Relaxed structures: La2Ir2Pt2P3

One point defect at a time was put into La2Ir2Pt2P3: P vacancy (4-fold site); La vacancy; Pt vacancy. The perfect cell has 36 atoms. Its lattice was held, and the atoms relaxed.

La2Ir2Pt2P3 (I-4m2), relaxed in r2SCAN+rVV10:
{"group": "I-4m2", "cell": {"a": 4.096, "c": 19.455}, "sites": [["Ir", "4f", 0, 0.5, 0.0011], ["La", "4e", 0, 0, 0.1274], ["P", "2d", 0, 0.5, 0.75], ["P", "4e", 0, 0, 0.4292], ["Pt", "4e", 0, 0, 0.3072]]}

A neutral P vacancy (4-fold site) in La2Ir2Pt2P3 (I-4m2), 36-atom cell, relaxed in r2SCAN:
{"group": "C2", "cell": {"a": 11.623, "b": 11.623, "c": 10.185, "beta": 106.58}, "sites": [["Ir", "4c", 0.1241, 0.8759, 0.9981], ["Ir", "4c", 0.125, 0.3752, 0.0004], ["Ir", "4c", 0.125, 0.6251, 0.0007], ["Ir", "4c", 0.1257, 0.1251, 0.0051], ["La", "4c", 0.0632, 0.0025, 0.258], ["La", "4c", 0.0652, 0.4986, 0.2561], ["La", "4c", 0.1874, 0.2488, 0.746], ["La", "4c", 0.1884, 0.7507, 0.7426], ["P", "2b", 0, 0.6252, 0.5], ["P", "4c", 0.0311, 0.249, 0.143], ["P", "4c", 0.0331, 0.7502, 0.1408], ["P", "4c", 0.2118, 0.0024, 0.8592], ["P", "4c", 0.2134, 0.4998, 0.859], ["P", "4c", 0.2497, 0.3733, 0.5034], ["Pt", "4c", 0.0864, 0.2474, 0.3881], ["Pt", "4c", 0.0948, 0.7505, 0.3839], ["Pt", "4c", 0.1527, 0.499, 0.6154], ["Pt", "4c", 0.1534, 0.0014, 0.617]]}

A neutral P vacancy (4-fold site) in La2Ir2Pt2P3 (I-4m2), 36-atom cell, relaxed in PBEsol (doubtful: it relaxed to a cell whose proportions differ from the given one's by over 8%):
{"group": "C2", "cell": {"a": 11.53, "b": 11.53, "c": 10.096, "beta": 106.59}, "sites": [["Ir", "4c", 0.1242, 0.875, 0.9966], ["Ir", "4c", 0.1246, 0.6248, 0.0004], ["Ir", "4c", 0.1255, 0.3754, 0.0029], ["Ir", "4c", 0.126, 0.1253, 0.0035], ["La", "4c", 0.0643, 0.0014, 0.2549], ["La", "4c", 0.0661, 0.4978, 0.257], ["La", "4c", 0.1874, 0.25, 0.7475], ["La", "4c", 0.1882, 0.7514, 0.7421], ["P", "2b", 0, 0.6249, 0.5], ["P", "4c", 0.0323, 0.2487, 0.1458], ["P", "4c", 0.0344, 0.7499, 0.1426], ["P", "4c", 0.2102, 0.0021, 0.8532], ["P", "4c", 0.2129, 0.4999, 0.8589], ["P", "4c", 0.249, 0.3742, 0.4986], ["Pt", "4c", 0.0836, 0.2378, 0.4014], ["Pt", "4c", 0.0967, 0.7508, 0.3869], ["Pt", "4c", 0.1377, 0.0127, 0.6004], ["Pt", "4c", 0.1526, 0.4981, 0.6135]]}

A neutral La vacancy in La2Ir2Pt2P3 (I-4m2), 36-atom cell, relaxed in r2SCAN:
35
Lattice="-8.2185 0 0 0 8.2185 0 2.0546 2.0546 -9.762" pbc="T T T"
Ir -6.164 4.109 -9.729
Ir -2.054 4.119 -9.741
Ir -6.163 8.219 -9.736
Ir -2.056 8.209 -9.748
P -4.06 4.173 -8.365
P -0.049 4.173 -8.363
P -4.061 8.155 -8.368
P -0.048 8.155 -8.366
La -6.164 2.055 -7.258
La -2.054 2.053 -7.268
La -6.164 6.164 -7.267
Pt -4.084 4.109 -6.027
Pt -0.026 4.109 -6.025
Pt -4.086 8.22 -6.026
Pt -0.023 8.22 -6.024
P -4.107 2.053 -4.889
P -0.003 2.056 -4.886
P -4.088 6.165 -4.932
P -0.021 6.164 -4.928
Pt -6.16 6.17 -3.763
Pt -6.161 2.047 -3.735
Pt -2.058 2.049 -3.731
Pt -2.057 6.168 -3.734
La -4.113 4.114 -2.524
La 0.003 4.114 -2.482
La -4.112 8.214 -2.474
La 0.002 8.214 -2.494
P -6.178 2.041 -1.351
P -2.04 2.041 -1.354
P -6.177 6.177 -1.366
P -2.041 6.177 -1.362
Ir -6.157 4.109 -0.044
Ir -2.062 4.11 -0.044
Ir -6.167 8.219 -0.013
Ir -2.052 8.218 -0.013

A neutral La vacancy in La2Ir2Pt2P3 (I-4m2), 36-atom cell, relaxed in PBEsol (doubtful: it relaxed to a cell whose proportions differ from the given one's by over 8%):
35
Lattice="-8.1532 0 0 0 8.1532 0 2.0383 2.0383 -9.6756" pbc="T T T"
Ir -2.038 4.089 -9.661
Ir -2.039 8.142 -9.667
Ir -6.114 8.155 -9.65
Ir -6.115 4.075 -9.645
P -4.033 4.135 -8.282
P -0.043 4.135 -8.28
P -4.034 8.095 -8.285
P -0.043 8.095 -8.283
La -6.115 2.038 -7.199
La -2.038 2.037 -7.213
La -6.115 6.116 -7.213
Pt -4.049 4.076 -5.958
Pt -0.027 4.076 -5.956
Pt -4.051 8.154 -5.957
Pt -0.024 8.155 -5.954
P -4.058 6.116 -4.886
P -0.018 6.115 -4.881
P -4.077 2.037 -4.846
P 0 2.04 -4.841
Pt -6.112 2.03 -3.715
Pt -2.041 2.032 -3.718
Pt -6.111 6.122 -3.745
Pt -2.041 6.12 -3.717
La -4.08 4.082 -2.5
La 0.002 4.081 -2.451
La 0.002 8.149 -2.462
La -4.078 8.148 -2.444
P -6.128 2.024 -1.352
P -2.025 2.025 -1.357
P -6.128 6.129 -1.368
P -2.025 6.128 -1.362
Ir -6.106 4.077 -0.041
Ir -2.048 4.077 -0.04
Ir -6.118 8.153 -0.005
Ir -2.035 8.153 -0.005

A neutral Pt vacancy in La2Ir2Pt2P3 (I-4m2), 36-atom cell, relaxed in r2SCAN:
35
Lattice="-8.2185 0 0 0 8.2185 0 2.0546 2.0546 -9.762" pbc="T T T"
Ir 0 2.062 -9.755
Ir 0 6.156 -9.753
Ir -2.051 4.108 -9.749
Ir 2.051 4.11 -9.747
Ir -2.047 8.22 -9.727
Ir 2.047 8.217 -9.725
P -4.112 4.108 -8.393
P 0.004 4.109 -8.376
P -4.112 8.218 -8.381
P 0.003 8.22 -8.376
La -6.159 2.052 -7.272
La -2.059 2.052 -7.274
La -2.059 6.165 -7.272
La -6.158 6.166 -7.249
Pt -4.092 4.116 -6.008
Pt -0.018 4.116 -5.998
Pt -4.093 8.213 -5.997
Pt -0.016 8.213 -5.997
P -4.104 2.057 -4.88
P -0.004 2.056 -4.882
P -4.099 6.162 -4.864
P -0.013 6.164 -4.869
Pt -6.164 2.055 -3.759
Pt -2.054 2.056 -3.756
Pt -6.167 6.163 -3.757
La -4.078 4.158 -2.509
La -0.03 4.157 -2.507
La -4.079 8.171 -2.51
La -0.03 8.171 -2.506
P -6.163 2.055 -1.402
P -2.056 2.055 -1.383
P -6.163 6.164 -1.374
P -2.054 6.163 -1.365
Ir -6.164 4.104 -0.045
Ir -6.164 8.223 -0.046

A neutral Pt vacancy in La2Ir2Pt2P3 (I-4m2), 36-atom cell, relaxed in PBEsol (doubtful: it relaxed to a cell whose proportions differ from the given one's by over 8%):
35
Lattice="-8.1532 0 0 0 8.1532 0 2.0383 2.0383 -9.6756" pbc="T T T"
Ir 0 2.043 -9.672
Ir -2.034 4.075 -9.669
Ir 2.035 4.078 -9.666
Ir 0.002 6.109 -9.672
Ir -2.032 8.155 -9.648
Ir 2.032 8.15 -9.647
P -4.081 4.077 -8.303
P 0.005 4.077 -8.288
P -4.08 8.152 -8.295
P 0.004 8.153 -8.29
La -6.11 2.035 -7.219
La -2.043 2.036 -7.22
La -6.109 6.118 -7.193
La -2.043 6.117 -7.224
Pt -4.059 4.088 -5.934
Pt -0.018 4.087 -5.926
Pt -4.058 8.143 -5.927
Pt -0.018 8.143 -5.926
P -4.072 2.04 -4.839
P -0.004 2.039 -4.841
P -4.032 6.114 -4.799
P -0.047 6.115 -4.803
Pt -6.118 6.114 -3.761
Pt -6.115 2.038 -3.747
Pt -2.037 2.039 -3.74
La -4.049 4.122 -2.476
La -0.026 4.12 -2.474
La -4.05 8.109 -2.477
La -0.027 8.109 -2.473
P -6.114 2.039 -1.401
P -2.039 2.038 -1.385
P -6.114 6.115 -1.383
P -2.038 6.115 -1.376
Ir -6.116 4.072 -0.036
Ir -6.115 8.157 -0.037

A neutral Pt vacancy in La2Ir2Pt2P3 (I-4m2), 36-atom cell, relaxed in r2SCAN+rVV10:
35
Lattice="-8.1918 0 0 0 8.1918 0 2.048 2.048 -9.7276" pbc="T T T"
Ir 0 2.054 -9.721
Ir -2.044 4.094 -9.716
Ir 2.045 4.097 -9.713
Ir 0.001 6.137 -9.72
Ir -2.041 8.193 -9.695
Ir 2.041 8.19 -9.692
P -4.1 4.096 -8.359
P 0.004 4.096 -8.343
P -4.099 8.191 -8.348
P 0.003 8.192 -8.344
La -6.139 2.046 -7.246
La -2.052 2.046 -7.249
La -6.139 6.145 -7.219
La -2.052 6.145 -7.247
Pt -4.078 4.104 -5.981
Pt -0.019 4.103 -5.97
Pt -4.077 8.185 -5.971
Pt -0.018 8.185 -5.971
P -0.003 2.048 -4.866
P -4.093 2.05 -4.864
P -4.067 6.143 -4.836
P -0.031 6.144 -4.841
Pt -6.144 2.048 -3.753
Pt -2.047 2.049 -3.751
Pt -6.148 6.143 -3.757
La -4.065 4.143 -2.501
La -0.031 4.141 -2.499
La -4.065 8.145 -2.502
La -0.031 8.146 -2.498
P -6.143 2.048 -1.401
P -2.049 2.048 -1.383
P -6.143 6.144 -1.377
P -2.047 6.143 -1.369
Ir -6.144 4.092 -0.042
Ir -6.144 8.195 -0.043
